Relaxed structures: Pnma Ni3B(010) on R-3m Ba3Nb2O8(0001)

4 cells of Ni3B(010) on 3 of Ba3Nb2O8(0001), with [10-2] along [10-10]; the film is strained by +4.1% and +1.2% in the plane and −2.2% along its normal. The learned potential PET-MAD placed the film on the substrate, for up to three pairs of terminations. DFT then relaxed up to 6 Å on each side of the interface, with the rest of the substrate held and the rest of the film rigid, and the same atoms of each slab alone.

The interface (32 B, 27 Ba, 18 Nb, 96 Ni and 72 O atoms), relaxed in r2SCAN+rVV10:
245
Lattice="0 10.4028 0 -9.0091 -5.2014 0 0 0 48" pbc="T T F"
Ba -6.009 -0.001 7.42
Ba -0.003 -0.001 7.42
Ba -3.006 5.2 7.42
O -7.261 -2.261 8.021
O -3.414 0.047 7.997
O -7.341 2.223 8.011
O -1.335 2.223 8.011
O -4.258 2.94 8.021
O -6.417 5.249 7.997
O -0.411 5.249 7.997
O -4.338 7.424 8.011
O -1.255 8.142 8.021
Nb -3.003 1.732 8.631
Nb -6.006 6.933 8.631
Nb 0 6.933 8.631
O -5.997 -0.011 9.854
O -9.001 5.19 9.854
O -2.994 5.19 9.854
Ba -3.01 -1.724 10.07
Ba -6.013 3.478 10.07
Ba -0.007 3.478 10.07
O -9.002 1.703 10.478
O -2.996 1.703 10.478
O -5.999 6.904 10.478
Nb -6.006 0 11.7
Nb 0 0 11.7
Nb -3.003 5.202 11.7
O -7.514 -0.871 12.315
O -4.498 -0.871 12.315
O -1.508 -0.871 12.315
O -6.006 1.741 12.315
O 0 1.741 12.315
O -7.501 4.331 12.315
O -4.511 4.331 12.315
O -1.495 4.331 12.315
O -3.003 6.943 12.315
Ba -6.006 -3.468 13.011
Ba -3.003 1.734 13.011
Ba 0 6.935 13.011
Ba -3.003 -1.734 14.406
Ba -6.006 3.468 14.406
Ba 0 3.468 14.406
O -7.501 -4.331 15.102
O -6.006 -1.741 15.102
O -7.514 0.871 15.102
O -4.498 0.871 15.102
O -1.508 0.871 15.102
O -3.003 3.46 15.102
O -4.511 6.072 15.102
O -1.495 6.072 15.102
O 0 8.662 15.102
Nb -6.006 0 15.727
Nb 0 0 15.727
Nb -3.003 5.201 15.727
O -3.003 -1.734 16.967
O -6.006 3.468 16.967
O 0 3.468 16.967
Ba -6.006 -3.468 17.267
Ba -3.003 1.734 17.267
Ba 0 6.935 17.267
O -6.006 0 17.567
O 0 0 17.567
O -3.003 5.201 17.567
Nb -3.003 -1.734 18.806
Nb -6.006 3.468 18.806
Nb 0 3.468 18.806
O -7.501 -2.604 19.431
O -4.511 -2.604 19.431
O -3.003 0.007 19.431
O -7.514 2.597 19.431
O -4.498 2.597 19.431
O -1.508 2.597 19.431
O -6.006 5.209 19.431
O 0 5.209 19.431
O -1.495 7.798 19.431
Ba -6.006 0 20.128
Ba 0 0 20.128
Ba -3.003 5.201 20.128
Ba -6.006 -3.468 21.522
Ba -3.003 1.734 21.522
Ba 0 6.935 21.522
O -7.501 -0.863 22.219
O -4.511 -0.863 22.219
O -1.495 -0.863 22.219
O -6.006 1.726 22.219
O 0 1.726 22.219
O -7.514 4.338 22.219
O -4.498 4.338 22.219
O -1.508 4.338 22.219
O -3.003 6.928 22.219
Nb -6.014 3.468 22.816
Nb 0.001 3.451 22.815
Nb -2.988 -1.725 22.868
O -2.775 1.05 24.136
O -0.6 7.591 24.067
Ba -3.342 5.505 24.418
Ba -8.825 -5.082 24.471
Ba -5.924 -0.435 24.482
O -6.111 6.828 24.496
O -8.838 -2.001 24.623
O -6.066 3.651 24.63
O -3.424 -1.916 24.665
Nb -0.188 7.139 25.809
O -7.747 0.822 25.867
Nb -2.938 1.617 25.881
O -3.074 3.431 25.949
Nb -6.029 6.819 26.362
O -1.657 6.328 26.649
O -4.442 0.786 26.684
O -1.396 1.118 26.8
O -8.822 3.442 26.806
O -4.365 6.116 26.807
O -6.1 -1.782 26.913
Ba -0.505 3.901 26.871
Ba -6.021 2.947 26.995
O -7.263 5.611 26.989
Ba -3.138 -1.619 27.174
Ni -4.091 5.503 28.64
Ni -1.876 6.751 28.625
Ni -4.371 0.828 28.72
Ni -1.716 1.385 28.738
Ni -8.689 2.966 28.737
Ni -6.272 -1.193 28.768
Ni -6.814 5.09 28.836
Ni -8.719 -1.624 29.109
Ni -3.51 3.014 29.841
B -2.868 0.256 29.921
Ni -7.918 0.455 29.885
B -5.931 0.49 29.898
B -5.132 4.28 29.864
B -3.612 7.013 29.868
Ni -8.584 -3.927 30.005
B -7.244 -2.445 30.05
Ni -4.038 -1.39 30.031
Ni -6.214 2.555 29.956
B -1.439 2.991 29.958
B -8.273 4.475 30.01
Ni -1.645 4.948 30.033
B -0.499 6.783 29.999
Ni -5.625 6.87 29.971
Ni -1.281 9.474 30.005
Ni -3.893 5.347 31.049
Ni -2.095 7.393 31.026
Ni -6.233 -1.123 31.146
Ni -4.374 0.934 31.098
Ni -1.764 1.422 31.129
Ni -8.407 2.796 31.11
Ni -6.609 4.783 31.146
Ni -8.889 -1.735 31.32
Ni -7.078 -3.316 31.948
Ni -6.693 1.172 31.923
Ni -4.843 3.218 31.917
Ni -2.231 3.693 31.949
Ni -8.938 5.082 31.943
Ni -0.315 5.835 31.925
Ni -2.656 -0.717 31.955
Ni -4.418 7.637 31.952
B -5.999 -2.108 33.143
Ni -4.828 -0.476 33.117
B -1.508 0.456 33.137
B -5.123 1.554 33.123
Ni -3.124 1.715 33.145
B -8.244 1.789 33.149
Ni -7.053 3.403 33.132
B -0.615 4.142 33.142
B -3.74 4.377 33.139
B -7.348 5.425 33.149
Ni -5.335 5.626 33.114
Ni -2.547 5.997 33.088
B -2.839 8.013 33.14
Ni -0.853 8.242 33.103
Ni -7.599 -0.826 33.17
Ni -0.325 2.069 33.168
Ni -7.12 -3.313 34.34
Ni -2.615 -0.712 34.34
Ni -6.695 1.155 34.341
Ni -4.868 3.189 34.34
Ni -2.191 3.756 34.341
Ni -8.948 5.056 34.341
Ni -0.363 5.79 34.34
Ni -4.443 7.657 34.341
Ni -8.873 -1.73 35.123
Ni -6.197 -1.165 35.122
Ni -4.369 0.871 35.123
Ni -1.693 1.436 35.122
Ni -8.45 2.736 35.122
Ni -6.621 4.772 35.123
Ni -3.945 5.337 35.122
Ni -2.116 7.372 35.123
Ni -8.5 -3.969 36.306
B -7.312 -2.351 36.325
Ni -3.996 -1.368 36.306
B -2.808 0.25 36.325
Ni -7.951 0.28 36.305
B -5.956 0.5 36.324
Ni -6.248 2.533 36.306
Ni -3.447 2.881 36.305
B -1.451 3.101 36.324
B -5.06 4.151 36.325
B -8.208 4.401 36.324
Ni -1.744 5.134 36.306
Ni -5.699 6.782 36.305
B -0.556 6.752 36.325
B -3.703 7.002 36.324
Ni -1.194 9.383 36.305
Ni -8.874 -1.727 37.538
Ni -6.196 -1.163 37.539
Ni -4.37 0.874 37.538
Ni -1.692 1.437 37.539
Ni -8.448 2.738 37.539
Ni -6.622 4.775 37.538
Ni -3.944 5.338 37.539
Ni -2.118 7.376 37.538
Ni -7.129 -3.312 38.259
Ni -2.624 -0.712 38.259
Ni -6.696 1.14 38.259
Ni -4.876 3.189 38.259
Ni -2.192 3.74 38.259
Ni -8.949 5.041 38.259
Ni -0.372 5.79 38.259
Ni -4.444 7.642 38.259
B -5.987 -2.133 39.466
B -1.483 0.467 39.466
B -5.107 1.542 39.468
B -8.24 1.768 39.466
B -0.603 4.143 39.468
B -3.735 4.368 39.466
B -7.36 5.443 39.468
B -2.855 8.044 39.468
Ni -7.589 -0.913 39.564
Ni -4.85 -0.456 39.567
Ni -3.085 1.688 39.564
Ni -0.345 2.145 39.567
Ni -7.102 3.445 39.567
Ni -5.337 5.589 39.564
Ni -2.597 6.046 39.567
Ni -0.832 8.19 39.564
Ni -7.079 -3.356 40.59
Ni -2.575 -0.755 40.59
Ni -6.713 1.211 40.59
Ni -4.827 3.146 40.59
Ni -2.208 3.812 40.59
Ni -8.965 5.112 40.59
Ni -0.322 5.746 40.59
Ni -4.46 7.713 40.59

The strained slab of Pnma Ni3B(010) alone (32 B and 96 Ni atoms), relaxed in r2SCAN+rVV10:
128
Lattice="0 10.4028 0 -9.0091 -5.2014 0 0 0 25.6" pbc="T T F"
Ni -8.868 -1.764 6.931
Ni -6.245 -1.115 6.929
Ni -4.363 0.836 6.931
Ni -1.741 1.484 6.929
Ni -8.493 2.786 6.929
Ni -6.618 4.734 6.931
Ni -3.991 5.386 6.929
Ni -2.114 7.336 6.931
Ni -8.483 -4.02 7.964
B -7.339 -2.348 8.038
Ni -3.979 -1.42 7.965
B -2.834 0.252 8.039
Ni -7.997 0.35 7.962
B -5.976 0.494 8.041
Ni -6.227 2.479 7.964
Ni -3.492 2.95 7.962
B -1.471 3.095 8.041
B -5.087 4.156 8.038
B -8.23 4.397 8.042
Ni -1.723 5.081 7.963
Ni -5.746 6.847 7.962
B -0.583 6.758 8.037
B -3.726 6.998 8.041
Ni -1.241 9.447 7.963
Ni -8.876 -1.724 9.264
Ni -6.207 -1.152 9.264
Ni -4.372 0.877 9.264
Ni -1.702 1.449 9.264
Ni -8.458 2.749 9.264
Ni -6.625 4.777 9.264
Ni -3.953 5.35 9.263
Ni -2.121 7.378 9.264
Ni -7.119 -3.313 9.989
Ni -2.614 -0.712 9.989
Ni -6.7 1.164 9.988
Ni -4.866 3.19 9.989
Ni -2.195 3.765 9.988
Ni -8.953 5.066 9.988
Ni -0.362 5.79 9.989
Ni -4.449 7.666 9.988
B -6.011 -2.123 11.204
Ni -7.62 -0.841 11.22
Ni -4.809 -0.503 11.22
B -1.506 0.478 11.204
B -5.117 1.53 11.204
B -8.263 1.778 11.203
Ni -3.115 1.76 11.22
Ni -0.305 2.098 11.22
Ni -7.061 3.398 11.22
B -0.612 4.131 11.204
B -3.757 4.379 11.204
B -7.369 5.431 11.204
Ni -5.367 5.66 11.22
Ni -2.557 5.999 11.22
B -2.865 8.032 11.204
Ni -0.863 8.261 11.22
Ni -7.127 -3.308 12.409
Ni -2.622 -0.708 12.409
Ni -6.702 1.159 12.409
Ni -4.874 3.193 12.409
Ni -2.197 3.76 12.409
Ni -8.954 5.061 12.409
Ni -0.37 5.794 12.409
Ni -4.45 7.661 12.409
Ni -8.88 -1.726 13.191
Ni -6.204 -1.16 13.191
Ni -4.375 0.875 13.191
Ni -1.699 1.44 13.191
Ni -8.456 2.741 13.191
Ni -6.628 4.776 13.191
Ni -3.952 5.341 13.191
Ni -2.123 7.377 13.191
Ni -8.507 -3.964 14.374
B -7.319 -2.346 14.393
Ni -4.002 -1.364 14.374
Ni -7.958 0.285 14.373
B -2.815 0.254 14.393
B -5.962 0.505 14.393
Ni -6.255 2.537 14.374
Ni -3.453 2.885 14.373
B -1.458 3.105 14.393
B -5.067 4.155 14.393
B -8.214 4.406 14.393
Ni -1.75 5.138 14.374
Ni -5.706 6.786 14.373
B -0.562 6.756 14.393
B -3.71 7.006 14.393
Ni -1.201 9.387 14.373
Ni -8.881 -1.722 15.607
Ni -6.203 -1.159 15.607
Ni -4.377 0.878 15.607
Ni -1.698 1.442 15.607
Ni -8.455 2.742 15.607
Ni -6.629 4.779 15.607
Ni -3.951 5.343 15.607
Ni -2.124 7.38 15.607
Ni -7.135 -3.308 16.328
Ni -2.631 -0.707 16.328
Ni -6.703 1.144 16.328
Ni -4.883 3.194 16.328
Ni -2.198 3.745 16.328
Ni -8.955 5.045 16.328
Ni -0.379 5.795 16.328
Ni -4.451 7.646 16.328
B -5.994 -2.129 17.535
B -1.49 0.472 17.535
B -5.114 1.546 17.537
B -8.246 1.772 17.535
B -0.61 4.147 17.537
B -3.742 4.373 17.535
B -7.366 5.448 17.537
B -2.862 8.048 17.537
Ni -7.596 -0.908 17.633
Ni -4.856 -0.451 17.635
Ni -3.091 1.693 17.633
Ni -0.352 2.149 17.635
Ni -7.109 3.45 17.635
Ni -5.343 5.593 17.633
Ni -2.604 6.05 17.635
Ni -0.839 8.194 17.633
Ni -7.086 -3.352 18.658
Ni -2.581 -0.751 18.658
Ni -6.719 1.216 18.659
Ni -4.833 3.15 18.658
Ni -2.215 3.816 18.659
Ni -8.972 5.117 18.659
Ni -0.329 5.751 18.658
Ni -4.467 7.718 18.659

The interface (32 B, 27 Ba, 18 Nb, 96 Ni and 72 O atoms), relaxed in r2SCAN+rVV10:
245
Lattice="0 10.4028 0 -9.0091 -5.2014 0 0 0 46.08" pbc="T T F"
Ba -6.009 -0.001 6.517
Ba -0.003 -0.001 6.517
Ba -3.006 5.2 6.517
O -7.261 -2.261 7.118
O -3.414 0.047 7.094
O -7.341 2.223 7.108
O -1.335 2.223 7.108
O -4.258 2.94 7.118
O -6.417 5.249 7.094
O -0.411 5.249 7.094
O -4.338 7.424 7.108
O -1.255 8.142 7.118
Nb -3.003 1.732 7.728
Nb -6.006 6.933 7.728
Nb 0 6.933 7.728
O -5.997 -0.011 8.951
O -9.001 5.19 8.951
O -2.994 5.19 8.951
Ba -3.01 -1.724 9.167
Ba -6.013 3.478 9.167
Ba -0.007 3.478 9.167
O -9.002 1.703 9.575
O -2.996 1.703 9.575
O -5.999 6.904 9.575
Nb -6.006 0 10.797
Nb 0 0 10.797
Nb -3.003 5.202 10.797
O -7.514 -0.871 11.412
O -4.498 -0.871 11.412
O -1.508 -0.871 11.412
O -6.006 1.741 11.412
O 0 1.741 11.412
O -7.501 4.331 11.412
O -4.511 4.331 11.412
O -1.495 4.331 11.412
O -3.003 6.943 11.412
Ba -6.006 -3.468 12.108
Ba -3.003 1.734 12.108
Ba 0 6.935 12.108
Ba -3.003 -1.734 13.503
Ba -6.006 3.468 13.503
Ba 0 3.468 13.503
O -7.501 -4.331 14.2
O -6.006 -1.741 14.2
O -7.514 0.871 14.2
O -4.498 0.871 14.2
O -1.508 0.871 14.2
O -3.003 3.46 14.2
O -4.511 6.072 14.2
O -1.495 6.072 14.2
O 0 8.662 14.2
Nb -6.006 0 14.824
Nb 0 0 14.824
Nb -3.003 5.201 14.824
O -3.003 -1.734 16.064
O -6.006 3.468 16.064
O 0 3.468 16.064
Ba -6.006 -3.468 16.364
Ba -3.003 1.734 16.364
Ba 0 6.935 16.364
O -6.006 0 16.664
O 0 0 16.664
O -3.003 5.201 16.664
Nb -3.003 -1.734 17.903
Nb -6.006 3.468 17.903
Nb 0 3.468 17.903
O -7.501 -2.604 18.528
O -4.511 -2.604 18.528
O -3.003 0.007 18.528
O -7.514 2.597 18.528
O -4.498 2.597 18.528
O -1.508 2.597 18.528
O -6.006 5.209 18.528
O 0 5.209 18.528
O -1.495 7.798 18.528
Ba -6.006 0 19.225
Ba 0 0 19.225
Ba -3.003 5.201 19.225
Ba -6.006 -3.468 20.619
Ba -3.003 1.734 20.619
Ba 0 6.935 20.619
O -7.501 -0.863 21.316
O -4.511 -0.863 21.316
O -1.495 -0.863 21.316
O -6.006 1.726 21.316
O 0 1.726 21.316
O -7.514 4.338 21.316
O -4.498 4.338 21.316
O -1.508 4.338 21.316
O -3.003 6.928 21.316
Nb -3.019 -1.74 21.922
Nb -6.008 3.458 21.918
Nb -8.994 -1.723 21.951
O -6.123 -2.519 23.091
O -8.656 0.995 23.355
Ba -5.762 0.173 23.575
Ba -0.583 0.28 23.619
O -3.001 -1.464 23.732
O -5.76 3.19 23.716
Ba -2.926 4.513 23.711
O -0.381 3.239 23.751
O -3.076 1.643 24.023
Nb -6.04 -3.317 24.741
O -4.56 6.022 24.93
O -7.53 -4.34 25.01
Nb -8.919 1.572 25.092
O -0.167 8.571 25.118
Nb -3.036 1.582 25.892
O -1.377 5.89 25.913
Ba -6.437 3.914 25.987
O -5.988 -2.03 26.097
O -7.375 1.192 26.077
Ba -3.041 8.064 26.079
Ba -8.803 -1.736 26.191
O -1.269 1.053 26.233
O -3.393 3.418 26.244
O -4.21 0.18 26.273
Ni -5.772 -2.39 28.021
Ni -0.99 0.343 28.024
Ni -7.741 1.44 28.015
Ni -3.395 4.037 28.022
Ni -1.433 6.088 27.959
Ni -3.79 -0.231 28.086
Ni -8.193 -3.094 28.386
Ni -5.933 3.463 28.409
Ni -3.86 6.378 28.802
Ni -1.984 8.489 28.841
Ni -8.796 -0.696 28.933
Ni -6.091 -0.106 28.878
Ni -4.226 1.939 28.907
Ni -1.598 2.524 28.91
Ni -8.337 3.745 28.853
Ni -6.466 5.781 28.854
Ni -4.216 -1.734 29.934
B -2.264 6.815 29.901
Ni -0.239 6.902 29.942
B -4.498 0.284 30.043
Ni -2.47 0.424 30.003
B -7.635 0.453 30.037
B -3.15 3.158 30.038
Ni -2.022 4.811 29.96
B -5.388 7.04 29.955
B -0.868 9.589 29.998
Ni -8.69 -4.474 30.124
B -8.988 -2.376 30.096
Ni -6.959 -2.053 30.108
Ni -6.518 2.078 30.112
B -6.779 4.196 30.098
Ni -4.697 4.468 30.104
Ni -3.802 6.466 31.234
Ni -1.979 8.397 31.24
Ni -8.778 -0.693 31.293
Ni -6.06 -0.081 31.292
Ni -4.23 1.93 31.281
Ni -1.595 2.515 31.282
Ni -8.357 3.749 31.278
Ni -6.467 5.868 31.271
Ni -8.27 -3.008 32.03
Ni -5.557 -2.404 32.029
Ni -3.743 -0.417 32.006
Ni -1.115 0.175 32.033
Ni -7.885 1.47 32.031
Ni -6.018 3.519 32.026
Ni -3.325 4.107 32.03
Ni -1.501 6.106 32.011
B -6.705 -3.609 33.236
Ni -7.348 -0.971 33.237
B -2.2 -1.008 33.236
B -5.349 -0.767 33.237
B -8.957 0.292 33.236
Ni -5.638 1.269 33.237
Ni -2.844 1.63 33.237
B -0.844 1.834 33.237
B -4.453 2.893 33.236
B -7.601 3.134 33.237
Ni -1.133 3.869 33.237
Ni -7.89 5.17 33.237
Ni -5.096 5.531 33.237
B -3.096 5.735 33.237
Ni -3.385 7.771 33.237
Ni -0.591 8.131 33.237
Ni -8.265 -2.993 34.445
Ni -5.59 -2.427 34.445
Ni -3.76 -0.393 34.445
Ni -1.085 0.173 34.445
Ni -7.842 1.474 34.445
Ni -6.013 3.509 34.445
Ni -3.338 4.074 34.445
Ni -1.508 6.109 34.445
Ni -8.759 -0.683 35.227
Ni -6.082 -0.117 35.227
Ni -4.255 1.917 35.227
Ni -1.578 2.483 35.227
Ni -8.334 3.784 35.227
Ni -6.507 5.818 35.227
Ni -3.83 6.385 35.227
Ni -2.002 8.419 35.227
B -8.989 -2.35 36.41
B -4.485 0.25 36.41
B -7.643 0.518 36.409
B -3.138 3.119 36.409
B -6.737 4.151 36.41
B -2.232 6.752 36.41
B -5.391 7.02 36.409
B -0.886 9.621 36.409
Ni -8.727 -4.359 36.464
Ni -7 -2.15 36.464
Ni -4.222 -1.759 36.464
Ni -2.495 0.45 36.464
Ni -6.475 2.142 36.464
Ni -4.747 4.351 36.464
Ni -1.97 4.743 36.464
Ni -0.243 6.952 36.464
Ni -8.75 -0.669 37.596
Ni -6.066 -0.114 37.596
Ni -4.245 1.932 37.596
Ni -1.562 2.486 37.596
Ni -8.319 3.787 37.596
Ni -6.497 5.833 37.596
Ni -3.814 6.387 37.596
Ni -1.993 8.434 37.596
Ni -8.248 -2.966 38.559
Ni -5.551 -2.434 38.559
Ni -3.744 -0.365 38.559
Ni -1.046 0.166 38.559
Ni -7.803 1.467 38.559
Ni -5.996 3.536 38.559
Ni -3.299 4.067 38.559
Ni -1.491 6.136 38.559
B -6.679 -3.708 39.435
B -2.174 -1.107 39.435
B -5.41 -0.704 39.436
B -8.931 0.194 39.435
B -0.906 1.897 39.436
B -4.426 2.794 39.435
B -7.662 3.197 39.436
B -3.158 5.798 39.436
Ni -7.331 -0.938 39.57
Ni -5.589 1.246 39.57
Ni -2.826 1.663 39.57
Ni -1.084 3.847 39.57
Ni -7.841 5.148 39.57
Ni -5.078 5.564 39.57
Ni -3.337 7.748 39.57
Ni -0.574 8.165 39.57

The strained slab of Pnma Ni3B(010) alone (32 B and 96 Ni atoms), relaxed in r2SCAN+rVV10:
128
Lattice="0 10.4028 0 -9.0091 -5.2014 0 0 0 25.6" pbc="T T F"
Ni -8.239 -3.004 7.129
Ni -5.595 -2.376 7.128
Ni -3.737 -0.404 7.129
Ni -1.092 0.225 7.127
Ni -7.85 1.522 7.125
Ni -5.992 3.497 7.125
Ni -3.343 4.122 7.124
Ni -1.49 6.098 7.126
Ni -8.748 -0.683 7.701
Ni -6.095 -0.069 7.697
Ni -4.241 1.917 7.7
Ni -1.589 2.531 7.697
Ni -8.35 3.827 7.698
Ni -6.487 5.817 7.699
Ni -3.848 6.426 7.699
Ni -1.984 8.419 7.699
B -9.006 -2.323 8.901
B -4.503 0.278 8.9
B -7.643 0.514 8.902
B -3.137 3.114 8.902
B -6.759 4.182 8.899
B -2.256 6.785 8.899
B -5.394 7.023 8.904
B -0.888 9.622 8.902
Ni -8.664 -4.383 8.969
Ni -7.006 -2.053 8.965
Ni -4.158 -1.782 8.97
Ni -2.501 0.545 8.965
Ni -6.419 2.123 8.968
Ni -4.753 4.434 8.964
Ni -1.916 4.725 8.969
Ni -0.25 7.038 8.964
Ni -8.749 -0.655 10.144
Ni -6.067 -0.086 10.144
Ni -4.243 1.946 10.144
Ni -1.562 2.514 10.144
Ni -8.321 3.81 10.144
Ni -6.491 5.846 10.144
Ni -3.817 6.41 10.144
Ni -1.987 8.448 10.144
Ni -8.255 -2.978 10.914
Ni -5.586 -2.406 10.914
Ni -3.751 -0.377 10.914
Ni -1.081 0.195 10.914
Ni -7.838 1.494 10.914
Ni -6.004 3.524 10.915
Ni -3.333 4.094 10.915
Ni -1.5 6.126 10.915
B -6.697 -3.597 12.117
Ni -7.341 -0.959 12.117
B -2.193 -0.996 12.117
B -5.341 -0.754 12.118
B -8.95 0.304 12.117
Ni -5.63 1.281 12.118
Ni -2.836 1.642 12.117
B -0.837 1.846 12.118
B -4.445 2.905 12.117
B -7.593 3.147 12.118
Ni -1.125 3.882 12.118
Ni -7.882 5.182 12.118
Ni -5.088 5.543 12.117
B -3.089 5.747 12.118
Ni -3.378 7.783 12.118
Ni -0.584 8.143 12.117
Ni -8.258 -2.981 13.326
Ni -5.582 -2.415 13.326
Ni -3.753 -0.38 13.326
Ni -1.078 0.186 13.326
Ni -7.835 1.486 13.326
Ni -6.005 3.521 13.326
Ni -3.33 4.087 13.326
Ni -1.501 6.122 13.326
Ni -8.752 -0.671 14.108
Ni -6.074 -0.105 14.107
Ni -4.247 1.93 14.108
Ni -1.57 2.496 14.107
Ni -8.327 3.796 14.107
Ni -6.499 5.831 14.108
Ni -3.822 6.397 14.107
Ni -1.995 8.431 14.108
Ni -8.719 -4.347 15.345
B -8.982 -2.338 15.291
Ni -6.992 -2.138 15.345
Ni -4.215 -1.746 15.345
B -4.477 0.263 15.291
B -7.635 0.53 15.29
Ni -2.488 0.463 15.345
Ni -6.467 2.155 15.345
B -3.131 3.131 15.29
B -6.729 4.164 15.291
Ni -4.74 4.364 15.345
Ni -1.962 4.755 15.345
B -2.225 6.764 15.291
B -5.383 7.032 15.29
Ni -0.235 6.964 15.345
B -0.878 9.633 15.29
Ni -8.742 -0.657 16.477
Ni -6.059 -0.102 16.477
Ni -4.238 1.944 16.477
Ni -1.554 2.499 16.477
Ni -8.311 3.799 16.477
Ni -6.49 5.845 16.477
Ni -3.807 6.4 16.477
Ni -1.985 8.446 16.477
Ni -8.241 -2.954 17.44
Ni -5.543 -2.422 17.44
Ni -3.736 -0.353 17.44
Ni -1.039 0.179 17.44
Ni -7.796 1.479 17.44
Ni -5.988 3.548 17.44
Ni -3.291 4.08 17.44
Ni -1.484 6.149 17.44
B -6.671 -3.695 18.316
B -2.167 -1.095 18.316
B -5.403 -0.692 18.317
B -8.923 0.206 18.316
B -0.898 1.909 18.317
B -4.419 2.807 18.316
B -7.655 3.209 18.317
B -3.15 5.81 18.317
Ni -7.323 -0.926 18.451
Ni -5.581 1.259 18.451
Ni -2.818 1.675 18.451
Ni -1.077 3.859 18.451
Ni -7.833 5.16 18.451
Ni -5.071 5.576 18.451
Ni -3.329 7.761 18.451
Ni -0.566 8.177 18.451
